Relaxed structures from a DFT study of the aqueous oxidation of the Si-H bond of Si(SiH3)(NH2)(OH)-H (a cluster model of silicon with nitrogen) by H2O2; 3 further explicit waters, multistep oxidation

They can include metastable forms and fragments. Learned potentials proposed many of the starting structures.

The reactants' complex (15 H, 1 N, 6 O and 2 Si atoms, singlet), relaxed in B3LYP-D4 in a continuum of water:
24
pbc="F F F"
N -0.816 -1.178 0.909
Si 1.024 -1.415 0.687
O 1.379 -0.737 -0.709
Si 2.033 -0.435 2.574
H 1.128 -2.899 0.721
O -1.495 -1.303 -1.961
O -0.225 -1.504 -2.623
O -1.081 1.644 1.316
O -1.747 1.348 -2.292
O 0.555 1.758 -0.894
H -1.242 -1.775 1.628
H -1.279 -1.377 0
H 0.963 0.838 -0.852
H 1.927 1.046 2.51
H 1.396 -0.907 3.833
H 3.474 -0.804 2.609
H -1.045 -0.183 1.137
H -1.667 -0.331 -2.121
H 0.442 -1.218 -1.913
H -0.496 1.843 0.546
H -1.664 1.611 -3.222
H -0.888 1.605 -1.871
H 1.275 2.379 -1.078
H -1.951 1.991 1.066

The products' complex (15 H, 1 N, 6 O and 2 Si atoms, singlet), relaxed in B3LYP-D4 in a continuum of water:
24
pbc="F F F"
N 1.193 -1.161 -0.267
Si 1.163 0.402 -1.045
O -0.277 0.536 -1.823
Si 2.857 0.731 -2.631
H 0.706 1.572 0.853
O 1.379 1.538 0.127
O -0.574 -1.295 1.884
O -2.977 -1.618 0.594
O -2.415 0.963 -0.25
O -0.667 1.423 1.935
H 0.931 -1.948 -0.867
H 2.073 -1.402 0.194
H -1.103 0.67 -1.275
H 2.726 -0.252 -3.741
H 2.811 2.098 -3.217
H 4.196 0.54 -2.01
H 0.08 -1.296 1.123
H -0.209 -1.892 2.554
H -2.158 -1.616 1.146
H -3.709 -1.694 1.224
H -1.951 1.291 0.549
H -2.727 0.064 0.014
H -0.649 0.456 2.145
H -0.697 1.889 2.784

An intermediate (15 H, 1 N, 6 O and 2 Si atoms, singlet), relaxed in B3LYP-D4 in a continuum of water:
24
pbc="F F F"
N -2.657 1.897 -0.574
Si -1.201 0.442 -0.803
O -0.124 1.676 -0.462
Si -2.239 -0.77 0.945
H -1.68 0.342 -2.205
O -0.02 -0.897 -0.96
O 0.888 -0.739 -2.092
O 2.527 0.871 -0.64
O 1.406 -2.438 0.764
O 3.353 -0.663 1.425
H -2.49 2.652 -1.247
H -2.672 2.333 0.354
H 0.827 1.431 -0.456
H -1.473 -1.944 1.44
H -3.573 -1.262 0.494
H -2.487 0.13 2.107
H -3.603 1.548 -0.759
H 0.842 -1.884 0.167
H 1.619 -0.205 -1.688
H 3.235 1.429 -0.995
H 0.81 -2.72 1.475
H 2.645 -1.346 1.29
H 3.159 -0.262 2.285
H 2.91 0.379 0.135

An intermediate (15 H, 1 N, 6 O and 2 Si atoms, singlet), relaxed in B3LYP-D4 in a continuum of water:
24
pbc="F F F"
N 0.552 -1.501 2.748
Si -0.135 -0.951 0.957
O 0.998 0.262 0.968
Si 0.381 -3.013 -0.059
H -1.459 -0.695 1.577
O -0.997 -0.393 -0.668
O -0.203 -0.456 -1.895
O 1.33 1.494 -1.441
O -2.232 1.87 -0.735
O -0.276 3.641 -1.334
H 1.539 -1.784 2.74
H 0.021 -2.282 3.15
H 1.161 0.768 0.135
H 1.687 -2.947 -0.767
H 0.51 -4.074 0.982
H -0.662 -3.454 -1.02
H 0.482 -0.724 3.415
H -1.478 0.512 -0.678
H 0.735 0.69 -1.739
H 2.194 1.383 -1.866
H -1.569 2.584 -0.939
H -2.593 2.094 0.137
H -0.393 4.045 -2.208
H 0.406 2.931 -1.46
